Relaxed crystal structures

Rb3ScNb2O8 (P-3m1), relaxed in r2SCAN+rVV10:
{"group": "P-3m1", "cell": {"a": 5.999, "c": 7.751}, "sites": [["Rb", "1a", 0, 0, 0], ["Rb", "2d", "1/3", "2/3", 0.3183], ["Sc", "1b", 0, 0, 0.5], ["Nb", "2d", "1/3", "2/3", 0.7472], ["O", "2d", "1/3", "2/3", 0.9779], ["O", "6i", 0.1649, 0.8351, 0.6616]]}

RbC6F (P-3m1), relaxed in r2SCAN+rVV10:
{"group": "P-3m1", "cell": {"a": 4.276, "c": 12.923}, "sites": [["Rb", "2d", "1/3", "2/3", 0.1158], ["F", "2d", "1/3", "2/3", 0.9009], ["C", "12j", 0.3333, -0.0001, 0.3626]]}

RbK3Pt2C4 (P-3m1), relaxed in r2SCAN+rVV10:
{"group": "P-3m1", "cell": {"a": 10.3, "c": 5.198}, "sites": [["Pt", "1a", 0, 0, 0], ["Pt", "3e", 0.5, 0, 0], ["C", "2c", 0, 0, 0.3781], ["C", "6i", 0.4989, 0.5011, 0.3783], ["Rb", "2d", "1/3", "2/3", 0.7067], ["K", "6i", 0.1664, 0.8336, 0.2763]]}

RbNa3Pt2C4 (P-3m1), relaxed in r2SCAN+rVV10:
{"group": "P-3m1", "cell": {"a": 9.532, "c": 5.181}, "sites": [["Pt", "1a", 0, 0, 0], ["Pt", "3e", 0.5, 0, 0], ["C", "2c", 0, 0, 0.3776], ["C", "6i", 0.4956, 0.5044, 0.3787], ["Rb", "2d", "1/3", "2/3", 0.6923], ["Na", "6i", 0.1653, 0.8347, 0.2524]]}

RbK3Ni2C4 (P-3m1), relaxed in r2SCAN+rVV10:
{"group": "P-3m1", "cell": {"a": 10.312, "c": 4.881}, "sites": [["Ni", "1a", 0, 0, 0], ["Ni", "3e", 0.5, 0, 0], ["C", "2c", 0, 0, 0.3688], ["C", "6i", 0.4989, 0.5011, 0.369], ["Rb", "2d", "1/3", "2/3", 0.7196], ["K", "6i", 0.1664, 0.8336, 0.2884]]}

RbK3Pt2C4 (P21/m), relaxed in r2SCAN+rVV10:
{"group": "P2_1/m", "cell": {"a": 17.827, "b": 5.139, "c": 5.197, "beta": 89.98}, "sites": [["Pt", "2e", 0.1322, 0.25, 0.0107], ["Pt", "2e", 0.3775, 0.75, 0.0043], ["C", "2e", 0.1324, 0.25, 0.3888], ["C", "2e", 0.1328, 0.25, 0.6323], ["C", "2e", 0.3777, 0.75, 0.3825], ["C", "2e", 0.3773, 0.75, 0.6261], ["Rb", "2e", 0.9578, 0.25, 0.2804], ["K", "2e", 0.2135, 0.75, 0.2893], ["K", "2e", 0.2964, 0.25, 0.7266], ["K", "2e", 0.5413, 0.75, 0.7186]]}

RbK3Pt2C4 (P-3m1), relaxed in r2SCAN+rVV10:
{"group": "P-3m1", "cell": {"a": 5.151, "c": 20.792}, "sites": [["Pt", "1a", 0, 0, 0], ["Pt", "2c", 0, 0, 0.2502], ["Pt", "1b", 0, 0, 0.5], ["C", "2c", 0, 0, 0.0948], ["C", "2c", 0, 0, 0.1556], ["C", "2c", 0, 0, 0.3446], ["C", "2c", 0, 0, 0.4056], ["Rb", "2d", "1/3", "2/3", 0.0728], ["K", "2d", "1/3", "2/3", 0.3205], ["K", "2d", "1/3", "2/3", 0.5694], ["K", "2d", "1/3", "2/3", 0.8179]]}
